Relaxed structures from a DFT study of an adlayer of atomic P on Co(0001)

They can include metastable forms and reference structures, such as a clean host or a free molecule. Learned potentials proposed many of the starting structures, and made any amorphous part.

A slab (Co64P, net moment 102.9 μB), relaxed in rev-vdW-DF2 with the first 32 atoms held:
65
Lattice="9.913 0 0 -4.9565 8.5849 0 0 0 22.5" pbc="T T F"
Co 0 1.431 6
Co 2.478 1.431 6
Co 4.957 1.431 6
Co 7.435 1.431 6
Co -1.239 3.577 6
Co 1.239 3.577 6
Co 3.717 3.577 6
Co 6.196 3.577 6
Co -2.478 5.723 6
Co 0 5.723 6
Co 2.478 5.723 6
Co 4.957 5.723 6
Co -3.717 7.87 6
Co -1.239 7.87 6
Co 1.239 7.87 6
Co 3.717 7.87 6
Co 1.239 0.715 8.001
Co 3.717 0.715 8.001
Co 6.196 0.715 8.001
Co 8.674 0.715 8.001
Co 0 2.862 8.001
Co 2.478 2.862 8.001
Co 4.957 2.862 8.001
Co 7.435 2.862 8.001
Co -1.239 5.008 8.001
Co 1.239 5.008 8.001
Co 3.717 5.008 8.001
Co 6.196 5.008 8.001
Co -2.478 7.154 8.001
Co 0 7.154 8.001
Co 2.478 7.154 8.001
Co 4.957 7.154 8.001
Co 0.012 1.422 10.032
Co 2.486 1.429 10.049
Co 7.432 1.422 10.035
Co -1.235 3.57 10.036
Co 1.243 3.574 10.037
Co 3.722 3.57 10.049
Co 6.2 3.573 10.039
Co -2.475 5.721 10.036
Co 0.008 5.721 10.037
Co 2.491 5.717 10.033
Co 4.953 5.717 10.034
Co -3.713 7.874 10.033
Co -1.235 7.866 10.039
Co 1.245 7.875 10.035
Co 4.959 1.429 10.051
Co 3.722 7.867 10.053
Co 1.249 0.716 11.988
Co 3.72 0.708 11.985
Co 6.194 0.716 11.991
Co 8.68 0.789 12.011
Co 0.004 2.863 11.975
Co 2.477 2.862 11.984
Co 4.963 2.862 11.985
Co 7.437 2.863 11.977
Co -1.236 5.006 11.976
Co 1.239 5.002 11.974
Co 3.72 4.999 11.989
Co 6.201 5.003 11.976
Co 2.416 7.111 12.011
Co 5.02 7.116 12.009
Co -2.474 7.151 11.976
Co 0 7.151 11.977
P 3.713 7.871 13.572

A slab (Co64P, net moment 103.2 μB), relaxed in rev-vdW-DF2 with the first 32 atoms held:
65
Lattice="9.913 0 0 -4.9565 8.5849 0 0 0 22.5" pbc="T T F"
Co 0 1.431 6
Co 2.478 1.431 6
Co 4.957 1.431 6
Co 7.435 1.431 6
Co -1.239 3.577 6
Co 1.239 3.577 6
Co 3.717 3.577 6
Co 6.196 3.577 6
Co -2.478 5.723 6
Co 0 5.723 6
Co 2.478 5.723 6
Co 4.957 5.723 6
Co -3.717 7.87 6
Co -1.239 7.87 6
Co 1.239 7.87 6
Co 3.717 7.87 6
Co 1.239 0.715 8.001
Co 3.717 0.715 8.001
Co 6.196 0.715 8.001
Co 8.674 0.715 8.001
Co 0 2.862 8.001
Co 2.478 2.862 8.001
Co 4.957 2.862 8.001
Co 7.435 2.862 8.001
Co -1.239 5.008 8.001
Co 1.239 5.008 8.001
Co 3.717 5.008 8.001
Co 6.196 5.008 8.001
Co -2.478 7.154 8.001
Co 0 7.154 8.001
Co 2.478 7.154 8.001
Co 4.957 7.154 8.001
Co 0.005 1.428 10.038
Co 2.484 1.42 10.02
Co 4.962 1.427 10.039
Co 7.44 1.428 10.04
Co -1.235 3.574 10.039
Co 6.202 3.574 10.039
Co -2.473 5.721 10.044
Co 0 5.723 10.022
Co 4.969 5.723 10.02
Co -3.712 7.866 10.041
Co -1.234 7.866 10.044
Co 1.244 7.867 10.039
Co 3.722 7.867 10.038
Co 1.246 3.576 10.053
Co 3.721 3.575 10.053
Co 2.482 5.717 10.053
Co 1.244 0.716 11.973
Co 3.721 0.716 11.977
Co 6.199 0.713 11.978
Co 8.678 0.713 11.978
Co 2.478 2.825 12.022
Co -0.004 2.856 11.993
Co 4.965 2.857 11.993
Co 7.438 2.86 11.978
Co -1.232 5.005 11.976
Co 1.216 5.021 12.025
Co 3.749 5.026 12.022
Co 6.197 5.005 11.977
Co 0.006 7.15 11.976
Co 4.958 7.15 11.973
Co -2.474 7.152 11.986
Co 2.482 7.16 11.993
P 2.493 4.284 13.638

A slab (Co64P, net moment 103.1 μB), relaxed in rev-vdW-DF2 with the first 32 atoms held:
65
Lattice="9.913 0 0 -4.9565 8.5849 0 0 0 22.5" pbc="T T F"
Co 0 1.431 6
Co 2.478 1.431 6
Co 4.957 1.431 6
Co 7.435 1.431 6
Co -1.239 3.577 6
Co 1.239 3.577 6
Co 3.717 3.577 6
Co 6.196 3.577 6
Co -2.478 5.723 6
Co 0 5.723 6
Co 2.478 5.723 6
Co 4.957 5.723 6
Co -3.717 7.87 6
Co -1.239 7.87 6
Co 1.239 7.87 6
Co 3.717 7.87 6
Co 1.239 0.715 8.001
Co 3.717 0.715 8.001
Co 6.196 0.715 8.001
Co 8.674 0.715 8.001
Co 0 2.862 8.001
Co 2.478 2.862 8.001
Co 4.957 2.862 8.001
Co 7.435 2.862 8.001
Co -1.239 5.008 8.001
Co 1.239 5.008 8.001
Co 3.717 5.008 8.001
Co 6.196 5.008 8.001
Co -2.478 7.154 8.001
Co 0 7.154 8.001
Co 2.478 7.154 8.001
Co 4.957 7.154 8.001
Co 2.485 1.428 10.039
Co 4.962 1.428 10.039
Co 1.252 3.578 10.02
Co 3.723 3.575 10.043
Co 6.195 3.578 10.022
Co -2.473 5.722 10.038
Co 0.005 5.721 10.038
Co 2.485 5.721 10.041
Co 4.962 5.721 10.044
Co -3.711 7.866 10.039
Co -1.233 7.867 10.04
Co 1.245 7.867 10.037
Co 3.724 7.86 10.02
Co 0.004 1.43 10.055
Co 7.442 1.431 10.054
Co -1.235 3.572 10.051
Co 1.249 0.71 11.993
Co 3.721 0.713 11.977
Co 6.192 0.709 11.992
Co 8.674 0.678 12.022
Co 0.031 2.879 12.022
Co 2.48 2.859 11.976
Co 4.964 2.858 11.975
Co 7.413 2.875 12.025
Co -1.235 5.013 11.991
Co 1.241 5.003 11.972
Co 3.722 5.005 11.985
Co 6.202 5.003 11.975
Co -2.474 7.152 11.977
Co 0.005 7.151 11.977
Co 2.483 7.155 11.972
Co 4.96 7.154 11.976
P -1.224 2.136 13.639

A slab (Co64P4, net moment 98.3 μB), relaxed in rev-vdW-DF2 with the first 32 atoms held:
68
Lattice="9.913 0 0 -4.9565 8.5849 0 0 0 22.5" pbc="T T F"
Co 0 1.431 6
Co 2.478 1.431 6
Co 4.957 1.431 6
Co 7.435 1.431 6
Co -1.239 3.577 6
Co 1.239 3.577 6
Co 3.717 3.577 6
Co 6.196 3.577 6
Co -2.478 5.723 6
Co 0 5.723 6
Co 2.478 5.723 6
Co 4.957 5.723 6
Co -3.717 7.87 6
Co -1.239 7.87 6
Co 1.239 7.87 6
Co 3.717 7.87 6
Co 1.239 0.715 8.001
Co 3.717 0.715 8.001
Co 6.196 0.715 8.001
Co 8.674 0.715 8.001
Co 0 2.862 8.001
Co 2.478 2.862 8.001
Co 4.957 2.862 8.001
Co 7.435 2.862 8.001
Co -1.239 5.008 8.001
Co 1.239 5.008 8.001
Co 3.717 5.008 8.001
Co 6.196 5.008 8.001
Co -2.478 7.154 8.001
Co 0 7.154 8.001
Co 2.478 7.154 8.001
Co 4.957 7.154 8.001
Co -0.001 1.426 10.032
Co 2.482 1.427 10.032
Co 4.955 1.426 10.032
Co 7.439 1.427 10.032
Co -1.24 3.577 10.049
Co 1.239 3.595 10.014
Co 3.717 3.577 10.049
Co 6.195 3.595 10.014
Co -2.475 5.719 10.032
Co -0.001 5.718 10.032
Co 2.482 5.719 10.032
Co 4.955 5.718 10.032
Co -3.718 7.888 10.013
Co -1.24 7.869 10.049
Co 1.239 7.888 10.013
Co 3.717 7.869 10.049
Co 1.24 0.718 11.972
Co 6.196 0.718 11.972
Co 3.719 0.769 12.034
Co 8.675 0.769 12.034
Co 0.062 2.831 11.988
Co 2.413 2.83 11.988
Co 5.019 2.831 11.988
Co 7.37 2.83 11.988
Co 1.239 5.01 11.973
Co 6.196 5.01 11.973
Co -1.237 5.063 12.034
Co 3.719 5.063 12.034
Co -2.544 7.122 11.988
Co 0.062 7.124 11.987
Co 2.413 7.122 11.988
Co 5.019 7.124 11.987
P -1.243 3.505 13.568
P 3.713 3.505 13.568
P -1.243 7.795 13.569
P 3.713 7.795 13.569

A slab (Co64P4, net moment 98.8 μB), relaxed in rev-vdW-DF2 with the first 32 atoms held:
68
Lattice="9.913 0 0 -4.9565 8.5849 0 0 0 22.5" pbc="T T F"
Co 0 1.431 6
Co 2.478 1.431 6
Co 4.957 1.431 6
Co 7.435 1.431 6
Co -1.239 3.577 6
Co 1.239 3.577 6
Co 3.717 3.577 6
Co 6.196 3.577 6
Co -2.478 5.723 6
Co 0 5.723 6
Co 2.478 5.723 6
Co 4.957 5.723 6
Co -3.717 7.87 6
Co -1.239 7.87 6
Co 1.239 7.87 6
Co 3.717 7.87 6
Co 1.239 0.715 8.001
Co 3.717 0.715 8.001
Co 6.196 0.715 8.001
Co 8.674 0.715 8.001
Co 0 2.862 8.001
Co 2.478 2.862 8.001
Co 4.957 2.862 8.001
Co 7.435 2.862 8.001
Co -1.239 5.008 8.001
Co 1.239 5.008 8.001
Co 3.717 5.008 8.001
Co 6.196 5.008 8.001
Co -2.478 7.154 8.001
Co 0 7.154 8.001
Co 2.478 7.154 8.001
Co 4.957 7.154 8.001
Co 0.003 1.436 10.046
Co 2.473 1.428 10.017
Co 4.966 1.422 10.016
Co -1.244 3.578 10.042
Co 1.242 3.578 10.022
Co 3.722 3.592 10.02
Co 6.194 3.579 10.029
Co -2.467 5.722 10.011
Co 0.008 5.716 10.041
Co 4.95 5.72 10.035
Co -3.72 7.866 10.034
Co -1.243 7.874 10.002
Co 1.244 7.863 10.047
Co 3.724 7.869 9.974
Co 7.432 1.435 10.051
Co 2.478 5.713 10.063
Co 3.717 0.706 11.947
Co 1.251 0.705 11.983
Co 6.183 0.696 12.003
Co 8.678 0.675 11.982
Co 2.537 2.824 11.985
Co 4.898 2.809 11.984
Co -0.018 2.857 12.047
Co -1.252 5.027 11.974
Co 3.74 5.003 12.002
Co 6.206 5.089 11.984
Co -2.473 7.159 11.952
Co -0.052 7.16 11.991
Co 2.539 7.165 11.994
Co 4.951 7.161 11.956
Co 7.443 2.853 12.069
Co 1.244 5.055 12.092
P 1.351 3.513 13.644
P 6.045 3.666 13.593
P 1.25 6.655 13.645
P 8.681 2.004 13.681

A slab (Co64P4, net moment 98.1 μB), relaxed in rev-vdW-DF2 with the first 32 atoms held:
68
Lattice="9.913 0 0 -4.9565 8.5849 0 0 0 22.5" pbc="T T F"
Co 0 1.431 6
Co 2.478 1.431 6
Co 4.957 1.431 6
Co 7.435 1.431 6
Co -1.239 3.577 6
Co 1.239 3.577 6
Co 3.717 3.577 6
Co 6.196 3.577 6
Co -2.478 5.723 6
Co 0 5.723 6
Co 2.478 5.723 6
Co 4.957 5.723 6
Co -3.717 7.87 6
Co -1.239 7.87 6
Co 1.239 7.87 6
Co 3.717 7.87 6
Co 1.239 0.715 8.001
Co 3.717 0.715 8.001
Co 6.196 0.715 8.001
Co 8.674 0.715 8.001
Co 0 2.862 8.001
Co 2.478 2.862 8.001
Co 4.957 2.862 8.001
Co 7.435 2.862 8.001
Co -1.239 5.008 8.001
Co 1.239 5.008 8.001
Co 3.717 5.008 8.001
Co 6.196 5.008 8.001
Co -2.478 7.154 8.001
Co 0 7.154 8.001
Co 2.478 7.154 8.001
Co 4.957 7.154 8.001
Co 0.015 1.422 10.029
Co 2.472 1.425 10.032
Co 4.972 1.422 10.029
Co 7.428 1.425 10.031
Co -1.238 3.586 10.032
Co 1.242 3.576 10.041
Co 3.719 3.586 10.032
Co 6.198 3.576 10.041
Co -2.463 5.715 10.029
Co -0.007 5.718 10.032
Co 2.494 5.715 10.029
Co 4.95 5.718 10.032
Co -3.716 7.879 10.031
Co -1.237 7.869 10.041
Co 1.241 7.878 10.031
Co 3.72 7.869 10.041
Co 1.245 0.713 11.996
Co 6.201 0.713 11.996
Co 3.723 0.778 11.996
Co 8.68 0.778 11.996
Co -0.051 2.826 11.996
Co 2.532 2.831 12.002
Co 4.906 2.826 11.996
Co 7.488 2.831 12.002
Co -1.234 5.005 11.997
Co 3.723 5.005 11.997
Co 1.245 5.071 11.996
Co 6.201 5.071 11.996
Co -2.53 7.119 11.995
Co 0.053 7.124 12.002
Co 2.427 7.119 11.996
Co 5.009 7.124 12.002
P 1.229 3.584 13.568
P 6.185 3.585 13.569
P -1.252 7.875 13.568
P 3.704 7.877 13.569

A slab (Co64P4, net moment 98.7 μB), relaxed in rev-vdW-DF2 with the first 32 atoms held:
68
Lattice="9.913 0 0 -4.9565 8.5849 0 0 0 22.5" pbc="T T F"
Co 0 1.431 6
Co 2.478 1.431 6
Co 4.957 1.431 6
Co 7.435 1.431 6
Co -1.239 3.577 6
Co 1.239 3.577 6
Co 3.717 3.577 6
Co 6.196 3.577 6
Co -2.478 5.723 6
Co 0 5.723 6
Co 2.478 5.723 6
Co 4.957 5.723 6
Co -3.717 7.87 6
Co -1.239 7.87 6
Co 1.239 7.87 6
Co 3.717 7.87 6
Co 1.239 0.715 8.001
Co 3.717 0.715 8.001
Co 6.196 0.715 8.001
Co 8.674 0.715 8.001
Co 0 2.862 8.001
Co 2.478 2.862 8.001
Co 4.957 2.862 8.001
Co 7.435 2.862 8.001
Co -1.239 5.008 8.001
Co 1.239 5.008 8.001
Co 3.717 5.008 8.001
Co 6.196 5.008 8.001
Co -2.478 7.154 8.001
Co 0 7.154 8.001
Co 2.478 7.154 8.001
Co 4.957 7.154 8.001
Co -0.004 1.433 10.043
Co 2.483 1.427 10.037
Co 1.239 3.582 9.985
Co 3.719 3.578 10.048
Co 6.196 3.577 9.954
Co -0.007 5.718 10.016
Co 2.481 5.722 10.034
Co 4.956 5.722 10.048
Co -3.712 7.867 10.037
Co -1.238 7.869 10.027
Co 1.24 7.878 10.016
Co 3.713 7.867 9.985
Co 4.952 1.421 10.052
Co 7.434 1.435 10.052
Co -1.243 3.576 10.052
Co -2.471 5.732 10.052
Co 1.244 5.001 11.944
Co 2.486 7.153 11.944
Co 1.226 0.723 11.981
Co 6.209 0.699 11.996
Co 8.673 0.675 12.01
Co 0.035 2.882 12.01
Co 2.432 2.871 11.988
Co 5.012 2.87 11.982
Co 7.403 2.88 12.013
Co -1.218 5.005 11.996
Co 3.717 5.008 12.017
Co 6.216 4.956 11.982
Co 0.068 7.115 11.98
Co 4.926 7.189 11.988
Co 3.715 0.756 12.087
Co -2.515 7.136 12.087
P -1.232 2.142 13.614
P 3.732 2.35 13.637
P 6.027 6.324 13.637
P -1.112 7.796 13.636

A slab (Co64P6, net moment 97 μB), relaxed in rev-vdW-DF2 with the first 32 atoms held:
70
Lattice="9.913 0 0 -4.9565 8.5849 0 0 0 22.5" pbc="T T F"
Co 0 1.431 6
Co 2.478 1.431 6
Co 4.957 1.431 6
Co 7.435 1.431 6
Co -1.239 3.577 6
Co 1.239 3.577 6
Co 3.717 3.577 6
Co 6.196 3.577 6
Co -2.478 5.723 6
Co 0 5.723 6
Co 2.478 5.723 6
Co 4.957 5.723 6
Co -3.717 7.87 6
Co -1.239 7.87 6
Co 1.239 7.87 6
Co 3.717 7.87 6
Co 1.239 0.715 8.001
Co 3.717 0.715 8.001
Co 6.196 0.715 8.001
Co 8.674 0.715 8.001
Co 0 2.862 8.001
Co 2.478 2.862 8.001
Co 4.957 2.862 8.001
Co 7.435 2.862 8.001
Co -1.239 5.008 8.001
Co 1.239 5.008 8.001
Co 3.717 5.008 8.001
Co 6.196 5.008 8.001
Co -2.478 7.154 8.001
Co 0 7.154 8.001
Co 2.478 7.154 8.001
Co 4.957 7.154 8.001
Co 2.475 1.431 10.026
Co 4.952 1.424 10.004
Co 7.449 1.425 10.006
Co -1.247 3.575 10.038
Co 1.26 3.581 10.007
Co 3.724 3.567 10.037
Co 6.196 3.585 10.009
Co -2.472 5.726 10.024
Co 0 5.703 10.005
Co 2.466 5.734 10.002
Co 4.968 5.726 10.049
Co -3.717 7.868 10.041
Co -1.245 7.874 10.048
Co 1.246 7.877 10.037
Co 3.724 7.861 10.026
Co 0.002 1.42 10.051
Co 1.27 0.703 12.026
Co 8.634 0.689 12.016
Co 3.724 0.765 12.011
Co 6.193 0.77 11.995
Co 5.005 2.84 12
Co 7.393 2.826 11.996
Co 0.047 2.89 11.966
Co 2.457 2.851 12.02
Co -1.233 5.035 12.012
Co 1.241 5.007 11.951
Co 3.67 5.034 11.957
Co 6.239 4.981 12.017
Co -2.505 7.133 12.025
Co -0.001 7.101 11.965
Co 2.498 7.138 12.012
Co 4.952 7.18 12.033
P -0.048 1.451 13.661
P -1.282 3.535 13.657
P 3.785 3.587 13.67
P 4.955 5.657 13.673
P -1.209 7.904 13.659
P 1.211 7.931 13.657

A slab (Co64P6, net moment 95.9 μB), relaxed in rev-vdW-DF2 with the first 32 atoms held:
70
Lattice="9.913 0 0 -4.9565 8.5849 0 0 0 22.5" pbc="T T F"
Co 0 1.431 6
Co 2.478 1.431 6
Co 4.957 1.431 6
Co 7.435 1.431 6
Co -1.239 3.577 6
Co 1.239 3.577 6
Co 3.717 3.577 6
Co 6.196 3.577 6
Co -2.478 5.723 6
Co 0 5.723 6
Co 2.478 5.723 6
Co 4.957 5.723 6
Co -3.717 7.87 6
Co -1.239 7.87 6
Co 1.239 7.87 6
Co 3.717 7.87 6
Co 1.239 0.715 8.001
Co 3.717 0.715 8.001
Co 6.196 0.715 8.001
Co 8.674 0.715 8.001
Co 0 2.862 8.001
Co 2.478 2.862 8.001
Co 4.957 2.862 8.001
Co 7.435 2.862 8.001
Co -1.239 5.008 8.001
Co 1.239 5.008 8.001
Co 3.717 5.008 8.001
Co 6.196 5.008 8.001
Co -2.478 7.154 8.001
Co 0 7.154 8.001
Co 2.478 7.154 8.001
Co 4.957 7.154 8.001
Co -3.714 7.867 9.936
Co 1.242 7.867 9.936
Co -0.001 1.433 10.031
Co 2.484 1.434 10.031
Co 4.955 1.433 10.032
Co 7.441 1.434 10.031
Co -1.235 3.579 10.006
Co 1.241 3.578 10.031
Co 3.721 3.579 10.006
Co 6.198 3.578 10.031
Co -2.474 5.72 10.033
Co -0.001 5.718 10.033
Co 2.483 5.72 10.033
Co 4.956 5.718 10.033
Co -1.238 7.868 10.038
Co 3.718 7.868 10.038
Co 1.243 0.664 11.951
Co 3.72 0.694 11.999
Co 6.2 0.664 11.951
Co 8.677 0.694 11.998
Co 0.025 2.845 12.041
Co 4.982 2.845 12.042
Co 2.471 2.851 12.036
Co 7.428 2.851 12.036
Co 1.242 5.013 11.97
Co 6.199 5.013 11.97
Co -2.524 7.167 11.979
Co 0.055 7.169 11.971
Co 2.433 7.167 11.979
Co 5.011 7.169 11.971
Co -1.234 5.056 12.061
Co 3.722 5.056 12.062
P -1.223 6.64 13.627
P 3.734 6.639 13.627
P 1.263 1.972 13.662
P 6.22 1.972 13.662
P -1.232 3.587 13.687
P 3.725 3.587 13.687

A slab (Co64P6, net moment 94.5 μB), relaxed in rev-vdW-DF2 with the first 32 atoms held:
70
Lattice="9.913 0 0 -4.9565 8.5849 0 0 0 22.5" pbc="T T F"
Co 0 1.431 6
Co 2.478 1.431 6
Co 4.957 1.431 6
Co 7.435 1.431 6
Co -1.239 3.577 6
Co 1.239 3.577 6
Co 3.717 3.577 6
Co 6.196 3.577 6
Co -2.478 5.723 6
Co 0 5.723 6
Co 2.478 5.723 6
Co 4.957 5.723 6
Co -3.717 7.87 6
Co -1.239 7.87 6
Co 1.239 7.87 6
Co 3.717 7.87 6
Co 1.239 0.715 8.001
Co 3.717 0.715 8.001
Co 6.196 0.715 8.001
Co 8.674 0.715 8.001
Co 0 2.862 8.001
Co 2.478 2.862 8.001
Co 4.957 2.862 8.001
Co 7.435 2.862 8.001
Co -1.239 5.008 8.001
Co 1.239 5.008 8.001
Co 3.717 5.008 8.001
Co 6.196 5.008 8.001
Co -2.478 7.154 8.001
Co 0 7.154 8.001
Co 2.478 7.154 8.001
Co 4.957 7.154 8.001
Co 0.005 1.421 10.019
Co 2.482 1.421 10.02
Co 4.962 1.429 10.028
Co 7.436 1.429 10.027
Co -1.229 3.574 10.02
Co 1.242 3.588 9.999
Co 3.713 3.573 10.022
Co 6.198 3.574 10.034
Co -2.471 5.713 9.994
Co 4.958 5.713 9.993
Co -3.715 7.884 10.015
Co -1.234 7.867 10.021
Co 1.243 7.862 10.012
Co 3.718 7.867 10.021
Co 0.008 5.72 10.054
Co 2.477 5.722 10.057
Co 6.2 5.019 11.944
Co 1.244 0.71 11.98
Co 6.199 0.714 11.986
Co 3.703 0.761 12.008
Co 8.7 0.759 12.005
Co 0.064 2.83 11.979
Co 2.419 2.826 11.979
Co 4.971 2.851 12.049
Co 7.429 2.853 12.043
Co 1.245 4.992 12.032
Co -1.256 5.051 12.002
Co 3.747 5.054 12.001
Co -2.534 7.106 11.967
Co 5.018 7.108 11.967
Co 0.016 7.159 12.051
Co 2.472 7.162 12.058
P -1.125 3.592 13.606
P 3.599 3.598 13.603
P -1.385 7.877 13.602
P 3.871 7.88 13.606
P 6.212 2.072 13.682
P 1.245 6.407 13.697

A slab (Co64P6, net moment 96 μB), relaxed in rev-vdW-DF2 with the first 32 atoms held:
70
Lattice="9.913 0 0 -4.9565 8.5849 0 0 0 22.5" pbc="T T F"
Co 0 1.431 6
Co 2.478 1.431 6
Co 4.957 1.431 6
Co 7.435 1.431 6
Co -1.239 3.577 6
Co 1.239 3.577 6
Co 3.717 3.577 6
Co 6.196 3.577 6
Co -2.478 5.723 6
Co 0 5.723 6
Co 2.478 5.723 6
Co 4.957 5.723 6
Co -3.717 7.87 6
Co -1.239 7.87 6
Co 1.239 7.87 6
Co 3.717 7.87 6
Co 1.239 0.715 8.001
Co 3.717 0.715 8.001
Co 6.196 0.715 8.001
Co 8.674 0.715 8.001
Co 0 2.862 8.001
Co 2.478 2.862 8.001
Co 4.957 2.862 8.001
Co 7.435 2.862 8.001
Co -1.239 5.008 8.001
Co 1.239 5.008 8.001
Co 3.717 5.008 8.001
Co 6.196 5.008 8.001
Co -2.478 7.154 8.001
Co 0 7.154 8.001
Co 2.478 7.154 8.001
Co 4.957 7.154 8.001
Co 0.005 1.425 10.003
Co 2.481 1.424 10.04
Co 4.952 1.435 10.038
Co 7.436 1.427 10.025
Co -1.237 3.574 10.019
Co 1.227 3.589 10.017
Co 3.724 3.576 10.031
Co 6.199 3.573 10.047
Co -2.489 5.72 10.016
Co 0.019 5.713 10.014
Co 2.48 5.713 10.038
Co 4.949 5.706 10.01
Co -3.711 7.879 10.022
Co -1.24 7.872 10.003
Co 1.242 7.866 10.016
Co 3.72 7.868 10.031
Co 1.199 0.692 12.028
Co 3.744 0.677 12.024
Co 6.198 0.72 12.019
Co 8.696 0.753 12.002
Co 0.04 2.837 11.987
Co 2.437 2.879 11.961
Co 7.44 2.856 12.048
Co 1.24 5.014 11.989
Co 3.721 5.042 12.022
Co 6.197 5.027 11.966
Co -1.236 5.089 11.969
Co -0.051 7.126 11.971
Co 2.49 7.128 12.029
Co 5.019 7.112 11.966
Co -2.475 7.155 11.959
Co 4.973 2.857 12.078
P -1.136 3.693 13.596
P 3.865 7.87 13.619
P 2.489 1.439 13.66
P 6.242 2.111 13.72
P 3.622 3.595 13.697
P 1.127 7.79 13.651

A slab (Co64P8, net moment 90.5 μB), relaxed in rev-vdW-DF2 with the first 32 atoms held:
72
Lattice="9.913 0 0 -4.9565 8.5849 0 0 0 22.5" pbc="T T F"
Co 0 1.431 6
Co 2.478 1.431 6
Co 4.957 1.431 6
Co 7.435 1.431 6
Co -1.239 3.577 6
Co 1.239 3.577 6
Co 3.717 3.577 6
Co 6.196 3.577 6
Co -2.478 5.723 6
Co 0 5.723 6
Co 2.478 5.723 6
Co 4.957 5.723 6
Co -3.717 7.87 6
Co -1.239 7.87 6
Co 1.239 7.87 6
Co 3.717 7.87 6
Co 1.239 0.715 8.001
Co 3.717 0.715 8.001
Co 6.196 0.715 8.001
Co 8.674 0.715 8.001
Co 0 2.862 8.001
Co 2.478 2.862 8.001
Co 4.957 2.862 8.001
Co 7.435 2.862 8.001
Co -1.239 5.008 8.001
Co 1.239 5.008 8.001
Co 3.717 5.008 8.001
Co 6.196 5.008 8.001
Co -2.478 7.154 8.001
Co 0 7.154 8.001
Co 2.478 7.154 8.001
Co 4.957 7.154 8.001
Co 0.005 1.427 10.016
Co 2.478 1.429 10.017
Co 4.962 1.427 10.016
Co 7.435 1.429 10.017
Co -1.236 3.581 9.998
Co 1.243 3.573 10.008
Co 3.72 3.581 9.998
Co 6.199 3.573 10.008
Co -2.479 5.722 10.015
Co 0.006 5.721 10.015
Co 2.477 5.722 10.015
Co 4.962 5.721 10.015
Co -3.714 7.867 10.009
Co -1.236 7.873 9.999
Co 1.243 7.867 10.009
Co 3.72 7.873 9.999
Co 1.239 0.714 11.987
Co 3.721 0.741 11.993
Co 6.196 0.714 11.987
Co 8.677 0.741 11.993
Co 0.015 2.856 12.023
Co 2.47 2.857 12.027
Co 4.972 2.856 12.023
Co 7.426 2.857 12.027
Co -1.236 5.037 11.989
Co 1.24 5.002 11.983
Co 3.721 5.037 11.989
Co 6.196 5.002 11.983
Co -2.489 7.148 12.026
Co 0.018 7.148 12.025
Co 2.467 7.148 12.026
Co 4.974 7.147 12.025
P -1.236 3.639 13.646
P 3.721 3.639 13.646
P -1.238 7.921 13.647
P 3.719 7.921 13.647
P 1.243 2.101 13.674
P 6.2 2.102 13.674
P 1.245 6.381 13.673
P 6.202 6.381 13.673

A slab (Co64P8, net moment 94.6 μB), relaxed in rev-vdW-DF2 with the first 32 atoms held:
72
Lattice="9.913 0 0 -4.9565 8.5849 0 0 0 22.5" pbc="T T F"
Co 0 1.431 6
Co 2.478 1.431 6
Co 4.957 1.431 6
Co 7.435 1.431 6
Co -1.239 3.577 6
Co 1.239 3.577 6
Co 3.717 3.577 6
Co 6.196 3.577 6
Co -2.478 5.723 6
Co 0 5.723 6
Co 2.478 5.723 6
Co 4.957 5.723 6
Co -3.717 7.87 6
Co -1.239 7.87 6
Co 1.239 7.87 6
Co 3.717 7.87 6
Co 1.239 0.715 8.001
Co 3.717 0.715 8.001
Co 6.196 0.715 8.001
Co 8.674 0.715 8.001
Co 0 2.862 8.001
Co 2.478 2.862 8.001
Co 4.957 2.862 8.001
Co 7.435 2.862 8.001
Co -1.239 5.008 8.001
Co 1.239 5.008 8.001
Co 3.717 5.008 8.001
Co 6.196 5.008 8.001
Co -2.478 7.154 8.001
Co 0 7.154 8.001
Co 2.478 7.154 8.001
Co 4.957 7.154 8.001
Co 1.243 3.577 9.941
Co 0.001 1.418 10.026
Co 2.48 1.429 10.02
Co 4.964 1.423 10.018
Co 7.437 1.433 10.015
Co -1.247 3.583 10.028
Co 3.72 3.579 10.019
Co 6.208 3.582 10.012
Co -2.477 5.71 10.015
Co 0 5.727 10.026
Co 2.482 5.723 10.022
Co 4.962 5.728 10.042
Co -3.728 7.875 10.019
Co -1.23 7.872 9.982
Co 1.235 7.874 10.024
Co 3.728 7.874 10.013
Co 0.059 2.893 11.928
Co -2.475 7.151 11.942
Co 1.259 0.715 12.022
Co 3.717 0.739 12.027
Co 6.198 0.716 11.953
Co 8.644 0.734 12.041
Co 4.939 2.848 11.981
Co 2.458 2.889 11.962
Co -1.229 5.024 12.021
Co 1.251 4.97 11.962
Co 3.709 5.003 11.976
Co 2.461 7.143 11.986
Co 7.438 2.827 12.053
Co 6.194 5.015 12.056
Co 0.023 7.14 12.061
Co 4.964 7.149 12.076
P 0.006 1.518 13.713
P 3.644 2.223 13.661
P -1.141 3.546 13.715
P 6.105 3.525 13.709
P 1.293 6.31 13.665
P -3.608 6.478 13.709
P 3.62 7.839 13.714
P -1.298 7.863 13.677
